Relaxed structures from a DFT study of the reaction N-HfCl3* + NH3 → N-HfCl2(NH2)* + HCl (co-reactant's ligand exchange; following N-H* + HfCl4 → N-HfCl3* + HCl; the grafted Hf is bonded to one N and three NH2 of the surface) on β-Si3N4(0001) with 6.0 NH2 and 6.0 NH per nm²

They can include metastable forms and reference structures, such as a clean host or a free molecule. Learned potentials proposed many of the starting structures, and made any amorphous part.

A slab (Cl3H47HfN70Si45), relaxed in r2SCAN+rVV10 with the first 60 atoms held:
166
Lattice="13.1581 0 0 -6.5791 11.3953 0 0 0 25" pbc="T T F"
H 10.907 0.976 6
H 6.859 1.361 6
H 1.971 1.461 6
H 4.328 4.775 6
H 0.28 5.159 6
H 8.55 5.26 6
H -2.251 8.573 6
H 6.859 8.958 6
H 1.971 9.058 6
H 4.546 1.866 6.36
H -0.657 2.727 6.36
H 9.268 3.005 6.359
H -2.033 5.664 6.36
H 5.922 6.525 6.36
H 2.69 6.803 6.359
H 4.546 9.463 6.36
H -0.657 10.323 6.36
H -3.89 10.602 6.359
N 8.772 0 7.197
Si 10.487 0.212 7.197
Si 7.731 1.378 7.197
Si 1.52 2.207 7.197
N -0.203 2.392 7.197
N 4.609 2.426 7.197
N 8.752 2.779 7.197
N 2.193 3.798 7.197
Si 3.908 4.011 7.197
Si 1.152 5.177 7.197
Si 8.099 6.006 7.197
N -1.97 6.225 7.197
N 6.376 6.19 7.197
N 2.173 6.577 7.197
N -4.386 7.597 7.197
Si -2.672 7.809 7.197
Si 7.731 8.975 7.197
Si 1.52 9.804 7.197
N -0.203 9.989 7.197
N 4.609 10.023 7.197
N -4.406 10.375 7.197
N 4.386 0 8.649
N 10.985 1.02 8.649
N 1.97 1.372 8.649
N 6.782 1.406 8.649
Si 5.059 1.591 8.649
Si -1.152 2.42 8.649
Si 9.251 3.586 8.649
N -2.193 3.798 8.649
N 4.406 4.818 8.649
N 0.203 5.205 8.649
N 8.549 5.171 8.649
Si -1.52 5.39 8.649
Si 5.427 6.218 8.649
Si 2.672 7.384 8.649
N 4.386 7.597 8.649
N -2.173 8.617 8.649
N 1.97 8.969 8.649
N 6.782 9.003 8.649
Si 5.059 9.188 8.649
Si -1.152 10.017 8.649
Si -3.908 11.183 8.649
N 8.776 0.005 10.114
Si 10.496 0.204 10.102
Si 7.739 1.39 10.096
Si 1.506 2.211 10.107
N -0.222 2.402 10.101
N 4.615 2.415 10.096
N 8.756 2.796 10.104
N 2.191 3.8 10.123
Si 3.911 4.001 10.103
Si 1.154 5.185 10.105
Si 8.087 6.005 10.102
N -1.959 6.217 10.104
N 6.361 6.179 10.095
N 2.185 6.58 10.091
N -4.384 7.593 10.11
Si -2.668 7.802 10.093
Si 7.736 8.976 10.097
Si 1.511 9.812 10.08
N -0.213 9.998 10.1
N 4.617 10.01 10.097
N -4.404 10.386 10.098
N 6.783 1.389 11.546
Si 2.679 7.384 11.547
N -2.193 8.639 11.53
N 2.006 8.97 11.506
N 6.784 8.954 11.535
Si 5.078 9.164 11.545
N 4.377 0.003 11.643
N 10.992 1.014 11.552
N 1.958 1.394 11.571
Si 5.064 1.58 11.551
Si -1.172 2.427 11.563
Si 9.23 3.604 11.577
N 4.415 4.79 11.561
N 0.214 5.224 11.562
N 8.534 5.181 11.559
Si -1.505 5.411 11.582
Si 5.428 6.192 11.564
Si -1.148 10.02 11.579
Si -3.925 11.201 11.557
N 10.951 3.819 11.681
N 4.391 7.579 11.655
Si 1.537 9.819 12.915
N 4.607 10.057 12.929
N -4.477 10.361 12.937
Si 10.498 0.225 13.014
Si 7.723 1.32 12.992
Si 1.507 2.235 13.026
N -0.185 2.435 12.959
N 4.57 2.445 12.951
N 8.696 2.728 12.96
Si 3.896 4.025 13.028
Si 1.141 5.176 13.031
Si 8.127 6.017 13.023
N 6.427 6.192 12.951
N -1.967 6.323 12.972
N 2.161 6.554 12.952
Si -2.692 7.864 12.978
Si 7.706 8.963 13.007
N -0.157 9.963 12.964
N 2.194 3.811 13.141
N -4.386 7.613 13.114
N 2.219 11.378 13.09
H -0.514 3.145 13.615
H 2.924 6.485 13.628
H 4.292 1.808 13.689
H 9.441 2.695 13.657
H -2.345 5.7 13.685
H 6.065 6.83 13.657
H 4.473 9.451 13.729
H -4.665 11.044 13.688
H -2.955 9.744 14.072
N -2.326 8.964 14.332
N 6.767 1.084 14.445
N 10.852 1.097 14.449
N 4.316 4.921 14.438
N 0.168 5.068 14.448
N 8.725 5.25 14.443
N 1.8 1.317 14.462
H 1.615 8.06 14.505
N 6.777 8.898 14.463
N 1.715 9.07 14.479
H 11.794 1.394 14.644
H 6.007 1.738 14.586
H 5.295 5.089 14.619
H 8.396 4.329 14.686
H -0.38 5.874 14.721
H 6.27 9.733 14.724
H 2.679 1.255 14.96
Hf -0.42 10.033 15.041
H 1.044 1.328 15.131
H -2.786 8.575 15.162
H 7.355 8.592 15.241
H 2.394 9.386 15.159
H 10.344 0.827 15.281
H 7.358 1.128 15.278
H 3.834 4.634 15.279
H 0.681 4.732 15.253
H 8.791 5.854 15.253
Cl -2.21 11.389 16.105
Cl -0.469 7.958 16.386
Cl 1.148 10.896 16.842
N -3.875 8.225 16.981
H -3.798 9.22 17.173
H -2.979 7.835 17.264
H 8.593 7.86 17.627

A slab (Cl2H46HfN70Si45), relaxed in r2SCAN+rVV10 with the first 60 atoms held:
164
Lattice="13.1581 0 0 -6.5791 11.3953 0 0 0 25" pbc="T T F"
H 10.907 0.976 6
H 6.859 1.361 6
H 1.971 1.461 6
H 4.328 4.775 6
H 0.28 5.159 6
H 8.55 5.26 6
H -2.251 8.573 6
H 6.859 8.958 6
H 1.971 9.058 6
H 4.546 1.866 6.36
H -0.657 2.727 6.36
H 9.268 3.005 6.359
H -2.033 5.664 6.36
H 5.922 6.525 6.36
H 2.69 6.803 6.359
H 4.546 9.463 6.36
H -0.657 10.323 6.36
H -3.89 10.602 6.359
N 8.772 0 7.197
Si 10.487 0.212 7.197
Si 7.731 1.378 7.197
Si 1.52 2.207 7.197
N -0.203 2.392 7.197
N 4.609 2.426 7.197
N 8.752 2.779 7.197
N 2.193 3.798 7.197
Si 3.908 4.011 7.197
Si 1.152 5.177 7.197
Si 8.099 6.006 7.197
N -1.97 6.225 7.197
N 6.376 6.19 7.197
N 2.173 6.577 7.197
N -4.386 7.597 7.197
Si -2.672 7.809 7.197
Si 7.731 8.975 7.197
Si 1.52 9.804 7.197
N -0.203 9.989 7.197
N 4.609 10.023 7.197
N -4.406 10.375 7.197
N 4.386 0 8.649
N 10.985 1.02 8.649
N 1.97 1.372 8.649
N 6.782 1.406 8.649
Si 5.059 1.591 8.649
Si -1.152 2.42 8.649
Si 9.251 3.586 8.649
N -2.193 3.798 8.649
N 4.406 4.818 8.649
N 0.203 5.205 8.649
N 8.549 5.171 8.649
Si -1.52 5.39 8.649
Si 5.427 6.218 8.649
Si 2.672 7.384 8.649
N 4.386 7.597 8.649
N -2.173 8.617 8.649
N 1.97 8.969 8.649
N 6.782 9.003 8.649
Si 5.059 9.188 8.649
Si -1.152 10.017 8.649
Si -3.908 11.183 8.649
N 8.777 0.005 10.114
Si 10.497 0.205 10.102
Si 7.739 1.389 10.095
Si 1.508 2.21 10.107
N -0.22 2.402 10.102
N 4.614 2.415 10.095
N 8.76 2.795 10.103
N 2.191 3.799 10.125
Si 3.91 4.001 10.102
Si 1.154 5.186 10.106
Si 8.085 6.003 10.101
N -1.958 6.219 10.104
N 6.36 6.178 10.096
N 2.183 6.582 10.093
N 8.774 7.591 10.115
Si -2.669 7.803 10.093
Si 7.735 8.975 10.094
Si 1.51 9.811 10.085
N -0.215 9.994 10.1
N 4.617 10.011 10.095
N -4.406 10.383 10.097
N 6.783 1.394 11.544
Si 5.063 1.579 11.55
N -2.203 8.642 11.534
N 6.778 8.948 11.529
N 2.001 8.974 11.515
Si 5.072 9.162 11.541
N 4.376 0.002 11.636
N 11.001 1.013 11.552
N 1.961 1.389 11.57
Si -1.163 2.427 11.569
Si 9.238 3.603 11.573
N 4.412 4.789 11.562
N 0.215 5.226 11.564
N 8.535 5.178 11.557
Si -1.502 5.413 11.582
Si 5.422 6.191 11.562
Si 2.672 7.389 11.551
Si -1.147 10.022 11.582
Si -3.922 11.194 11.557
N -2.199 3.819 11.682
N 4.387 7.578 11.654
N 4.57 2.444 12.949
N 6.423 6.186 12.948
Si 1.528 9.816 12.936
N 4.603 10.054 12.924
N -4.489 10.355 12.938
Si 10.497 0.223 13.009
Si 7.73 1.32 12.983
Si 1.523 2.231 13.025
N -0.171 2.437 12.966
N 8.71 2.724 12.954
Si 3.896 4.022 13.03
Si 1.142 5.181 13.034
Si 8.121 6.007 13.021
N -1.973 6.326 12.971
N 2.156 6.559 12.954
Si -2.702 7.864 12.977
Si 7.693 8.956 12.999
N -0.162 9.976 12.962
N 2.194 3.814 13.147
N 8.76 7.607 13.135
N 2.221 11.38 13.086
H 9.464 2.675 13.639
H -0.501 3.149 13.619
H 2.906 6.516 13.643
H 4.311 1.802 13.692
H -2.342 5.698 13.685
H 6.055 6.821 13.653
H 4.392 9.434 13.696
H -4.723 11.043 13.672
H -3.042 9.695 14.149
N -2.351 8.954 14.345
N 6.783 1.114 14.445
N 10.864 1.098 14.442
N 4.323 4.911 14.444
N 8.716 5.216 14.429
N 6.735 8.906 14.439
N 1.86 1.296 14.452
N 0.166 5.08 14.451
N 1.759 9.123 14.509
H 11.818 1.361 14.633
H 6.019 1.771 14.553
H 8.414 4.275 14.629
H 5.302 5.069 14.632
H 1.623 8.129 14.644
H -0.371 5.896 14.719
H 6.199 9.729 14.673
H 2.798 1.117 14.805
Hf -0.486 10.125 15.043
H 1.256 1.524 15.23
H -2.647 8.491 15.202
H 2.42 9.498 15.174
H 10.359 0.832 15.277
H 7.378 1.193 15.272
H 3.828 4.638 15.281
H 0.683 4.756 15.259
H 8.786 5.773 15.268
H 7.241 8.576 15.25
N -2.081 11.33 15.708
H -2.921 10.89 16.072
H 4.762 0.636 16.394
Cl -0.512 8.023 16.391
Cl 0.996 10.999 16.917
